Relaxed structures: I4/mmm Mn2Au(001) on Pm-3m TbZn(100)

5 cells of Mn2Au(001) on 4 of TbZn(100), with [120] along [010]; the film is strained by −4.1% and −4.1% in the plane and +4.5% along its normal. The learned potential PET-MAD placed the film on the substrate, for up to three pairs of terminations. DFT then relaxed up to 6 Å on each side of the interface, with the rest of the substrate held and the rest of the film rigid, and the same atoms of each slab alone.

The interface (15 Au, 30 Mn, 16 Tb and 16 Zn atoms), relaxed in r2SCAN+rVV10:
77
Lattice="7.0925 0 0 0 7.0925 0 0 0 40.32" pbc="T T F"
Tb 3.543 3.541 7.354
Tb 7.09 3.541 7.354
Tb 3.543 7.087 7.354
Tb 7.09 7.087 7.354
Zn 1.772 1.773 8.99
Zn 5.318 1.773 8.99
Zn 1.772 5.319 8.99
Zn 5.318 5.319 8.99
Tb 0 0 10.835
Tb 3.546 0 10.835
Tb 0 3.546 10.835
Tb 3.546 3.546 10.835
Zn 1.773 1.773 12.599
Zn 5.319 1.773 12.599
Zn 1.773 5.319 12.599
Zn 5.319 5.319 12.599
Tb 0 0 14.372
Tb 3.546 0 14.372
Tb 0 3.546 14.372
Tb 3.546 3.546 14.372
Zn 1.646 1.898 16.174
Zn 5.443 1.905 16.171
Zn 1.644 5.186 16.184
Zn 5.457 5.192 16.18
Tb 7.09 0.014 17.819
Tb 3.556 3.54 17.819
Tb 3.547 7.085 17.779
Tb 0.015 3.554 18.764
Zn 1.691 0.921 19.907
Zn 4.493 1.859 19.901
Zn 2.638 5.217 19.912
Zn 5.425 6.158 19.906
Mn 6.533 1.38 21.23
Mn 2.18 2.964 21.229
Mn 4.949 4.114 21.229
Mn 0.59 5.702 21.228
Mn 3.562 7.089 21.376
Mn 0.018 3.54 22.584
Mn 1.465 0.727 22.655
Mn 4.297 2.091 22.655
Mn 2.83 4.989 22.655
Mn 5.66 6.354 22.655
Au 6.415 1.409 24.135
Au 2.149 2.845 24.135
Au 4.979 4.234 24.135
Au 0.712 5.672 24.135
Au 3.563 7.087 24.178
Mn 1.436 0.706 25.645
Mn 4.276 2.121 25.645
Mn 0.018 3.54 25.63
Mn 2.852 4.959 25.645
Mn 5.691 6.374 25.645
Mn 6.401 1.412 27.014
Mn 2.145 2.831 27.014
Mn 4.982 4.249 27.014
Mn 0.727 5.668 27.014
Mn 3.564 7.086 27.014
Au 1.436 0.703 28.503
Au 4.273 2.122 28.503
Au 0.018 3.54 28.503
Au 2.855 4.958 28.503
Au 5.692 6.377 28.503
Mn 6.401 1.412 29.993
Mn 2.145 2.831 29.993
Mn 4.982 4.249 29.993
Mn 0.727 5.668 29.993
Mn 3.564 7.086 29.993
Mn 1.436 0.703 31.429
Mn 4.273 2.122 31.429
Mn 0.018 3.54 31.429
Mn 2.855 4.958 31.429
Mn 5.692 6.377 31.429
Au 6.401 1.412 32.919
Au 2.145 2.831 32.919
Au 4.982 4.249 32.919
Au 0.727 5.668 32.919
Au 3.564 7.086 32.919

The strained slab of I4/mmm Mn2Au(001) alone (15 Au and 30 Mn atoms), relaxed in r2SCAN+rVV10:
45
Lattice="7.0925 0 0 0 7.0925 0 0 0 25.6" pbc="T T F"
Mn 6.402 1.41 6.96
Mn 2.147 2.829 6.96
Mn 4.984 4.247 6.96
Mn 0.729 5.665 6.96
Mn 3.566 7.084 6.96
Mn 1.438 0.701 8.343
Mn 4.275 2.119 8.343
Mn 0.019 3.538 8.343
Mn 2.856 4.956 8.343
Mn 5.693 6.375 8.343
Au 6.402 1.41 9.874
Au 2.147 2.829 9.874
Au 4.984 4.247 9.874
Au 0.729 5.665 9.874
Au 3.566 7.084 9.874
Mn 1.438 0.701 11.375
Mn 4.275 2.119 11.375
Mn 0.019 3.538 11.375
Mn 2.856 4.956 11.375
Mn 5.693 6.375 11.375
Mn 6.402 1.41 12.773
Mn 2.147 2.829 12.773
Mn 4.984 4.247 12.773
Mn 0.729 5.666 12.773
Mn 3.566 7.084 12.773
Au 1.438 0.701 14.263
Au 4.275 2.119 14.263
Au 0.019 3.538 14.263
Au 2.856 4.956 14.263
Au 5.693 6.375 14.263
Mn 6.402 1.41 15.753
Mn 2.147 2.829 15.753
Mn 4.984 4.247 15.753
Mn 0.729 5.666 15.753
Mn 3.566 7.084 15.753
Mn 1.438 0.701 17.189
Mn 4.275 2.119 17.189
Mn 0.019 3.538 17.189
Mn 2.856 4.956 17.189
Mn 5.693 6.375 17.189
Au 6.402 1.41 18.678
Au 2.147 2.829 18.678
Au 4.984 4.247 18.678
Au 0.729 5.666 18.678
Au 3.566 7.084 18.678

The interface (15 Au, 30 Mn, 16 Tb and 16 Zn atoms), relaxed in r2SCAN+rVV10:
77
Lattice="7.0925 0 0 0 7.0925 0 0 0 40.32" pbc="T T F"
Zn 1.774 1.769 7.011
Zn 5.32 1.769 7.011
Zn 1.774 5.316 7.011
Zn 5.32 5.316 7.011
Tb 3.544 3.541 8.62
Tb 7.091 3.541 8.62
Tb 3.544 7.088 8.62
Tb 7.091 7.088 8.62
Zn 1.776 1.775 10.412
Zn 5.322 1.775 10.412
Zn 1.776 5.321 10.412
Zn 5.322 5.321 10.412
Tb 0 0 12.18
Tb 3.546 0 12.18
Tb 0 3.546 12.18
Tb 3.546 3.546 12.18
Zn 1.773 1.773 13.953
Zn 5.319 1.773 13.953
Zn 1.773 5.319 13.953
Zn 5.319 5.319 13.953
Tb 3.603 3.616 15.749
Tb 3.477 0.058 15.75
Tb 0.071 3.49 15.752
Tb 7.034 7.023 15.754
Zn 1.776 1.773 17.273
Zn 5.315 5.317 17.273
Zn 5.319 1.779 17.538
Zn 1.776 5.324 17.636
Tb 0.423 0.517 19.453
Tb 3.126 3.042 19.452
Tb 6.582 3.974 19.453
Tb 4.059 6.678 19.452
Au 5.321 1.781 21.205
Au 2.453 0.488 21.602
Au 1.098 3.079 21.605
Au 4.025 4.65 21.603
Au 6.615 6.005 21.604
Mn 1.775 5.33 22.97
Mn 0.261 1.042 23.072
Mn 3.288 2.522 23.073
Mn 6.06 3.814 23.073
Mn 4.581 6.842 23.073
Mn 2.465 0.376 24.468
Mn 5.321 1.782 24.5
Mn 1.085 3.189 24.468
Mn 3.914 4.639 24.468
Mn 6.727 6.019 24.468
Au 0.354 1.066 25.974
Au 3.195 2.499 25.974
Au 6.037 3.908 25.974
Au 1.774 5.329 25.952
Au 4.604 6.749 25.974
Mn 2.484 0.364 27.449
Mn 5.321 1.782 27.449
Mn 1.065 3.201 27.449
Mn 3.902 4.619 27.449
Mn 6.739 6.038 27.449
Mn 0.356 1.073 28.885
Mn 3.193 2.492 28.885
Mn 6.03 3.91 28.885
Mn 1.775 5.329 28.885
Mn 4.612 6.747 28.885
Au 2.484 0.364 30.375
Au 5.321 1.782 30.375
Au 1.065 3.201 30.375
Au 3.902 4.619 30.375
Au 6.739 6.038 30.375
Mn 0.356 1.073 31.865
Mn 3.193 2.492 31.865
Mn 6.03 3.91 31.865
Mn 1.775 5.329 31.865
Mn 4.612 6.747 31.865
Mn 2.484 0.364 33.301
Mn 5.321 1.782 33.301
Mn 1.065 3.201 33.301
Mn 3.902 4.619 33.301
Mn 6.739 6.038 33.301

The strained slab of I4/mmm Mn2Au(001) alone (15 Au and 30 Mn atoms), relaxed in r2SCAN+rVV10:
45
Lattice="7.0925 0 0 0 7.0925 0 0 0 25.6" pbc="T T F"
Au 2.484 0.364 6.937
Au 5.321 1.783 6.937
Au 1.065 3.201 6.937
Au 3.902 4.62 6.937
Au 6.739 6.038 6.937
Mn 0.356 1.073 8.399
Mn 3.193 2.492 8.399
Mn 6.03 3.91 8.399
Mn 1.775 5.329 8.399
Mn 4.612 6.747 8.399
Mn 2.484 0.364 9.839
Mn 5.321 1.783 9.839
Mn 1.065 3.201 9.839
Mn 3.902 4.62 9.839
Mn 6.739 6.038 9.839
Au 0.356 1.073 11.331
Au 3.193 2.492 11.331
Au 6.03 3.91 11.331
Au 1.775 5.329 11.331
Au 4.612 6.747 11.331
Mn 2.484 0.364 12.827
Mn 5.321 1.783 12.827
Mn 1.065 3.201 12.827
Mn 3.902 4.62 12.827
Mn 6.739 6.038 12.827
Mn 0.356 1.073 14.263
Mn 3.193 2.492 14.263
Mn 6.03 3.91 14.263
Mn 1.775 5.329 14.263
Mn 4.612 6.747 14.263
Au 2.484 0.364 15.753
Au 5.321 1.783 15.753
Au 1.065 3.201 15.753
Au 3.902 4.62 15.753
Au 6.739 6.038 15.753
Mn 0.356 1.073 17.243
Mn 3.193 2.492 17.243
Mn 6.03 3.91 17.243
Mn 1.775 5.329 17.243
Mn 4.612 6.747 17.243
Mn 2.484 0.364 18.678
Mn 5.321 1.783 18.678
Mn 1.065 3.201 18.678
Mn 3.902 4.62 18.678
Mn 6.739 6.038 18.678

The interface (15 Au, 30 Mn, 16 Tb and 16 Zn atoms), relaxed in r2SCAN+rVV10:
77
Lattice="7.0925 0 0 0 7.0925 0 0 0 40.32" pbc="T T F"
Zn 1.774 1.769 6.983
Zn 5.32 1.769 6.983
Zn 1.774 5.316 6.983
Zn 5.32 5.316 6.983
Tb 3.544 3.541 8.592
Tb 7.091 3.541 8.592
Tb 3.544 7.088 8.592
Tb 7.091 7.088 8.592
Zn 1.776 1.775 10.384
Zn 5.322 1.775 10.384
Zn 1.776 5.321 10.384
Zn 5.322 5.321 10.384
Tb 0 0 12.152
Tb 3.546 0 12.152
Tb 0 3.546 12.152
Tb 3.546 3.546 12.152
Zn 1.773 1.773 13.925
Zn 5.319 1.773 13.925
Zn 1.773 5.319 13.925
Zn 5.319 5.319 13.925
Tb 3.604 0.059 15.718
Tb 7.035 3.482 15.725
Tb 3.485 3.606 15.724
Tb 0.062 7.037 15.718
Zn 5.314 1.766 17.234
Zn 1.768 5.327 17.234
Zn 1.783 1.77 17.564
Zn 5.33 5.322 17.556
Tb 6.605 0.411 19.401
Tb 4.053 3.136 19.404
Tb 0.42 4.044 19.404
Tb 3.145 6.594 19.403
Mn 5.333 5.319 21.518
Mn 4.071 1.073 21.739
Mn 6.597 2.471 21.742
Mn 2.483 4.053 21.743
Mn 1.083 6.577 21.739
Mn 1.786 1.77 22.944
Mn 6.088 0.308 23.016
Mn 4.576 3.235 23.015
Mn 0.322 4.561 23.017
Mn 3.249 6.073 23.013
Au 3.931 1.078 24.535
Au 6.733 2.463 24.536
Au 2.479 3.916 24.536
Au 5.331 5.317 24.54
Au 1.093 6.718 24.535
Mn 6.047 0.346 26.043
Mn 1.786 1.771 26.032
Mn 4.617 3.195 26.043
Mn 0.361 4.602 26.043
Mn 3.21 6.032 26.044
Mn 3.913 1.062 27.401
Mn 6.75 2.48 27.401
Mn 2.495 3.899 27.401
Mn 5.332 5.317 27.401
Mn 1.077 6.736 27.401
Au 6.041 0.352 28.891
Au 1.786 1.771 28.891
Au 4.623 3.189 28.891
Au 0.367 4.608 28.891
Au 3.204 6.026 28.891
Mn 3.914 1.062 30.38
Mn 6.75 2.48 30.38
Mn 2.495 3.899 30.38
Mn 5.332 5.317 30.38
Mn 1.077 6.736 30.38
Mn 6.041 0.352 31.816
Mn 1.786 1.771 31.816
Mn 4.623 3.189 31.816
Mn 0.367 4.608 31.816
Mn 3.204 6.026 31.816
Au 3.913 1.062 33.306
Au 6.75 2.48 33.306
Au 2.495 3.899 33.306
Au 5.332 5.317 33.306
Au 1.077 6.736 33.306
